Relaxed structures: I-42d CdSiAs2(110) on F-43m InSb(110)

2 cells of CdSiAs2(110) on 3 of InSb(110), with [1-10] along [1-1-2]; the film is strained by +3.5% and −4.2% in the plane and −0.4% along its normal. The learned potential PET-MAD placed the film on the substrate, for up to three pairs of terminations. DFT then relaxed up to 6 Å on each side of the interface, with the rest of the substrate held and the rest of the film rigid, and the same atoms of each slab alone.

The strained slab of I-42d CdSiAs2(110) alone (44 As, 22 Cd and 22 Si atoms), relaxed in r2SCAN+rVV10:
88
Lattice="4.6157 6.5275 0 -9.2313 6.5275 0 0 0 35.84" pbc="T T F"
As -3.049 2.566 7.005
As -5.356 9.093 7.005
As -0.832 5.441 7.556
As -3.139 11.968 7.557
Si -2.945 4.546 8.037
Cd -7.525 8.044 7.953
Cd -0.602 8.044 7.953
Si -5.252 11.073 8.037
As -4.401 5.737 9.424
As 2.523 5.737 9.424
Cd -2.171 1.855 9.46
Cd -4.479 8.382 9.461
Si -6.64 4.981 9.586
Si 0.284 4.981 9.586
As 0.302 2.64 9.828
As -2.006 9.167 9.828
As -7.699 5.902 11.514
As -0.775 5.902 11.514
Cd -3.222 5.032 11.704
Si -7.847 8.24 11.709
Si -0.923 8.24 11.709
Cd -5.53 11.56 11.704
As -3.293 2.414 11.824
As -5.601 8.942 11.824
As 0.165 2.414 13.597
As -2.143 8.942 13.597
Si -2.078 1.738 13.763
Cd -6.709 5.013 13.764
Cd 0.214 5.013 13.764
Si -4.385 8.265 13.763
As -4.276 5.928 13.933
As 2.647 5.928 13.933
As -3.12 2.666 15.673
As -5.428 9.193 15.673
Si -3.23 5.003 15.841
Cd -7.862 8.278 15.845
Cd -0.938 8.278 15.845
Si -5.537 11.531 15.841
As -7.912 5.681 16.011
As -0.988 5.681 16.011
As -4.45 5.678 17.753
As 2.473 5.678 17.753
Cd -2.093 1.749 17.921
Si -6.693 5.002 17.919
Si 0.23 5.002 17.919
Cd -4.401 8.276 17.921
As 0.339 2.664 18.09
As -1.969 9.191 18.09
As -7.736 5.93 19.829
As -0.812 5.93 19.829
Cd -3.246 5.015 20.001
Si -7.845 8.267 19.997
Si -0.922 8.267 19.997
Cd -5.554 11.542 20.001
As -3.296 2.417 20.168
As -5.604 8.945 20.168
As 0.165 2.414 21.909
As -2.143 8.942 21.909
Si -2.078 1.738 22.076
Cd -6.709 5.013 22.077
Cd 0.214 5.013 22.077
Si -4.385 8.265 22.076
As -4.276 5.928 22.246
As 2.647 5.928 22.246
As -3.13 2.657 24.007
As -5.437 9.184 24.007
Si -3.207 5.006 24.13
Cd -7.877 8.244 24.138
Cd -0.953 8.244 24.138
Si -5.515 11.534 24.13
As -7.878 5.646 24.328
As -0.954 5.646 24.328
As -4.45 5.733 25.994
As 2.474 5.733 25.994
Si -6.653 4.945 26.259
Si 0.271 4.945 26.259
Cd -2.204 1.803 26.367
As 0.325 2.582 26.425
Cd -4.512 8.33 26.367
As -1.983 9.109 26.425
Si -7.317 8.137 27.842
Si -0.393 8.137 27.842
Cd -2.925 4.793 27.861
Cd -5.233 11.321 27.861
As -7.463 5.845 28.288
As -0.539 5.845 28.288
As -3.177 2.411 28.829
As -5.484 8.938 28.829
